Relaxed surfaces of PdCo6Pt (Fm-3m)

Miller indices refer to the conventional cell with roughly a = 7.3 Å. A slab's termination, or an adsorbate's site, needn't be the most stable one. Unless it was free, the lattice is the bulk crystal's, which may come from another functional.

A (111) slab (18 Co, 3 Pd and 3 Pt atoms, net moment 36.4 μB), relaxed in r2SCAN with the first 8 atoms held:
24
Lattice="5.1548 0 0 -2.5774 4.4642 0 0 0 24.8022" pbc="T T F"
Co 1.289 0.744 11.349
Co 3.866 0.744 11.349
Pd 0 2.976 11.349
Co 2.577 2.976 11.349
Pt 0 0 13.453
Co 2.577 0 13.453
Co -1.289 2.232 13.453
Co 1.289 2.232 13.453
Pd 0 0 6.982
Co -1.243 2.258 7.267
Co 1.243 2.258 7.267
Co 0 4.412 7.267
Co 0 1.45 9.206
Co -1.322 3.739 9.206
Co 1.322 3.739 9.206
Pt 2.577 1.488 9.272
Pd 2.577 1.488 15.531
Co 0 1.499 15.595
Co -1.279 3.715 15.595
Co 1.279 3.715 15.595
Co 1.261 0.728 17.555
Co 3.894 0.728 17.555
Co 2.577 3.008 17.555
Pt 0 2.976 17.726

A (110) slab (24 Co, 4 Pd and 4 Pt atoms, net moment 49.7 μB), relaxed in r2SCAN:
32
Lattice="5.1548 0 0 0 7.29 0 0 0 24.5896" pbc="T T F"
Co 1.399 1.837 7.387
Co 3.756 1.837 7.387
Pd 0 7.147 8.269
Pt 0 3.742 8.369
Co 2.577 0.093 8.525
Co 2.577 3.581 8.52
Co 1.213 1.815 9.728
Co 3.942 1.815 9.728
Co 1.295 5.472 9.737
Co 3.86 5.472 9.737
Co 0 7.253 10.943
Pd 2.577 3.636 11.047
Co 0 3.692 10.976
Pt 2.577 7.289 11.044
Co 1.289 1.819 12.302
Co 3.865 1.819 12.302
Co 1.288 5.464 12.287
Co 3.867 5.464 12.287
Pt 0 3.644 13.546
Pd 0 7.281 13.543
Co 2.577 0.047 13.614
Co 2.577 3.608 13.646
Co 1.282 1.827 14.853
Co 3.872 1.827 14.853
Co 1.365 5.46 14.862
Co 3.79 5.46 14.862
Co 0 3.738 16.065
Co 0 7.226 16.07
Pt 2.577 0.097 16.22
Pd 2.577 3.502 16.32
Co 1.179 5.482 17.202
Co 3.976 5.482 17.202

A (331) slab (42 Co, 7 Pd and 7 Pt atoms, net moment 86.9 μB), relaxed in r2SCAN with the first 24 atoms held:
56
Lattice="5.1548 0 0 2.5774 11.2346 0 0 0 25.1509" pbc="T T F"
Pd 2.577 5.322 10.485
Co 5.155 5.322 10.485
Co 3.866 10.939 10.485
Co 6.444 10.939 10.485
Pt 2.577 1.774 11.321
Co 5.155 1.774 11.321
Co 3.866 7.391 11.321
Co 6.444 7.391 11.321
Co 1.289 3.843 12.157
Co 3.866 3.843 12.157
Co 2.577 9.461 12.157
Pd 5.155 9.461 12.157
Co 1.289 0.296 12.994
Co 3.866 0.296 12.994
Co 2.577 5.913 12.994
Pt 5.155 5.913 12.994
Co 2.577 2.365 13.83
Pd 5.155 2.365 13.83
Co 3.866 7.983 13.83
Co 6.444 7.983 13.83
Co 1.289 4.435 14.666
Co 3.866 4.435 14.666
Pt 2.577 10.052 14.666
Co 5.155 10.052 14.666
Pd 5.155 8.22 7.068
Co 2.577 8.346 7.323
Co 1.416 2.735 7.368
Co 3.739 2.735 7.368
Pt 5.155 4.791 7.911
Co 2.577 4.701 8.068
Co 3.955 10.307 8.095
Co 6.355 10.307 8.095
Pd 5.155 1.12 8.693
Co 2.577 1.15 8.777
Co 3.879 6.816 8.81
Co 6.431 6.816 8.81
Co 5.155 8.821 9.614
Co 1.227 3.265 9.671
Co 3.928 3.265 9.671
Pt 2.577 8.869 9.713
Pd 2.577 6.503 15.442
Co 1.361 0.861 15.485
Co 3.794 0.861 15.485
Co 5.155 6.521 15.512
Co 3.867 8.563 16.332
Co 6.443 8.563 16.332
Pt 2.577 3.021 16.432
Co 5.155 2.997 16.376
Co 1.213 5.065 17.069
Co 3.942 5.065 17.069
Co 2.577 10.689 17.073
Pd 5.155 10.552 17.334
Co 1.166 1.421 17.775
Co 3.989 1.421 17.775
Co 2.577 7.055 17.835
Pt 5.155 7.138 17.986

A (211) slab (42 Co, 7 Pd and 7 Pt atoms, net moment 87.1 μB), relaxed in r2SCAN with the first 20 atoms held:
56
Lattice="5.1548 0 0 0 12.6266 0 0 0 24.6965" pbc="T T F"
Pd 0 0 10.86
Co 2.577 0 10.86
Pt 0 6.313 10.86
Co 2.577 6.313 10.86
Co 1.289 4.209 11.604
Co 3.866 4.209 11.604
Co 1.289 10.522 11.604
Co 3.866 10.522 11.604
Co 0 2.104 12.348
Pt 2.577 2.104 12.348
Co 0 8.418 12.348
Pd 2.577 8.418 12.348
Co 1.289 0 13.092
Co 3.866 0 13.092
Co 1.289 6.313 13.092
Co 3.866 6.313 13.092
Pd 0 4.209 13.836
Co 2.577 4.209 13.836
Pt 0 10.522 13.836
Co 2.577 10.522 13.836
Co 1.303 4.202 7.297
Co 3.852 4.202 7.297
Pt 0 2.088 7.846
Pd 0 8.455 7.857
Co 2.577 2.098 8.022
Co 2.577 8.191 8.204
Co 1.251 6.288 8.593
Co 3.904 6.288 8.593
Co 1.337 0.07 8.719
Co 3.818 0.07 8.719
Pt 2.577 10.53 9.269
Co 0 4.178 9.378
Pd 2.577 4.24 9.425
Co 0 10.525 9.409
Co 1.294 2.091 10.093
Co 3.861 2.091 10.093
Co 1.222 8.479 10.138
Co 3.933 8.479 10.138
Co 1.243 2.03 14.528
Co 3.912 2.03 14.528
Co 1.265 8.411 14.618
Co 3.89 8.411 14.618
Pt 2.577 6.261 15.272
Co 0 12.621 15.295
Co 0 6.385 15.354
Pd 2.577 0.006 15.501
Co 1.356 10.431 15.961
Co 3.799 10.431 15.961
Co 1.24 4.268 16.147
Co 3.915 4.268 16.147
Co 2.577 2.375 16.517
Pt 0 2.111 16.729
Co 2.577 8.387 16.67
Pd 0 8.505 16.975
Co 1.28 6.322 17.417
Co 3.875 6.322 17.417
